Relaxed surfaces of Au2Al3 (P-3m1)

Miller indices refer to the conventional cell with roughly a = 4.3 Å, c = 5.7 Å. A slab's termination, or an adsorbate's site, needn't be the most stable one. Unless it was free, the lattice is the bulk crystal's, which may come from another functional.

A (01-11) slab (15 Al and 10 Au atoms), relaxed in r2SCAN with the first 9 atoms held:
25
Lattice="4.2961 0 0 -2.1481 6.6628 0 0 0 28.6213" pbc="T T F"
Au 0 3.718 11.615
Al 2.148 4.993 12.252
Al 0 1.24 13.283
Au 2.148 2.515 13.92
Al 0 4.155 14.311
Au 2.148 5.796 14.701
Al 2.148 0.408 15.338
Al 2.148 3.318 16.369
Au 0 4.592 17.006
Al 2.148 3.98 7.455
Au 0 5.238 7.85
Al 0 0.06 8.166
Au 2.148 1.61 8.307
Al 0 2.904 9.022
Al 0 5.887 10.29
Au 0 0.511 10.859
Al 2.148 2.089 11.206
Al 2.148 6.221 17.415
Au 2.148 1.136 17.762
Al 0 2.424 18.332
Al 0 5.406 19.599
Au 0 0.038 20.314
Al 2.148 1.588 20.455
Au 0 3.072 20.771
Al 2.148 4.33 21.166

A (0001) slab (9 Al and 6 Au atoms), relaxed in r2SCAN:
15
Lattice="4.2961 0 0 -2.1481 3.7206 0 0 0 28.963" pbc="T T F"
Al 0 2.48 7.179
Au 2.148 1.24 7.573
Al 0 0 8.851
Au 0 2.48 10.056
Al 2.148 1.24 10.767
Al 0 2.48 12.602
Au 2.148 1.24 13.339
Al 0 0 14.481
Au 0 2.48 15.624
Al 2.148 1.24 16.361
Al 0 2.48 18.196
Au 2.148 1.24 18.907
Al 0 0 20.112
Au 0 2.48 21.39
Al 2.148 1.24 21.784

A (01-12) slab (18 Al and 12 Au atoms), relaxed in r2SCAN with the first 10 atoms held:
30
Lattice="4.2961 0 0 0 9.2693 0 0 0 25.6682" pbc="T T F"
Au 2.148 7.65 11.547
Al 0 2.883 11.726
Al 0 5.974 11.725
Al 0 9.064 11.723
Au 2.148 4.297 11.903
Au 0 1.368 13.766
Al 2.148 2.782 13.942
Al 2.148 5.869 13.945
Al 2.148 8.96 13.943
Au 0 7.283 14.121
Au 2.148 1.592 7.114
Al 0 3.072 7.13
Al 0 6.117 7.271
Al 0 9.217 7.339
Au 2.148 7.629 7.44
Al 2.148 2.925 9.395
Au 0 4.589 9.361
Al 2.148 6.069 9.443
Al 2.148 9.188 9.493
Au 0 1.336 9.714
Au 2.148 4.328 15.954
Al 0 5.746 16.175
Al 0 8.865 16.226
Au 2.148 1.076 16.307
Al 0 2.739 16.273
Au 0 7.304 18.228
Al 2.148 5.717 18.329
Al 2.148 8.817 18.397
Al 2.148 2.593 18.538
Au 0 4.072 18.554

A (12-32) slab (27 Al and 18 Au atoms), relaxed in r2SCAN with the first 15 atoms held:
45
Lattice="7.0005 0 0 1.7274 10.0694 0 0 0 24.4474" pbc="T T F"
Au 3.539 0.02 10.87
Al 1.318 1.607 10.97
Al 4.226 4.962 10.971
Al 7.138 8.321 10.97
Au 6.098 3.194 11.071
Au 2.22 3.912 12.123
Al 4.093 2.143 12.223
Al 7 5.499 12.224
Al 2.908 8.855 12.225
Au 4.78 7.086 12.324
Au 7.903 7.804 13.377
Al 6.863 2.677 13.478
Al 2.774 6.035 13.476
Al 5.682 9.391 13.477
Au 1.734 0.908 13.577
Al 0.232 0.014 7.251
Au 4.042 8.506 7.284
Al 6.564 8.838 7.527
Au 5.126 1.568 7.568
Al 3.233 3.314 7.613
Al 1.869 7.395 8.14
Au 0.931 2.442 8.193
Al 2.826 0.67 8.331
Al 5.823 4.017 8.534
Au 3.702 5.592 8.515
Au 6.651 6.549 8.986
Al 1.449 4.688 9.497
Al 4.408 7.73 9.806
Al 5.671 1.004 9.939
Au 2.288 9.387 9.898
Au 4.713 1.611 14.549
Al 8.33 9.993 14.508
Al 2.592 3.268 14.641
Al 5.552 6.31 14.95
Au 7.35 4.449 15.461
Au 3.299 5.406 15.933
Al 8.177 6.981 15.914
Al 2.447 0.258 16.117
Al 5.131 3.602 16.307
Au 6.069 8.556 16.255
Al 3.767 7.684 16.835
Al 0.436 2.16 16.92
Au 1.875 9.43 16.88
Al 5.041 0.914 17.197
Au 2.958 2.492 17.163
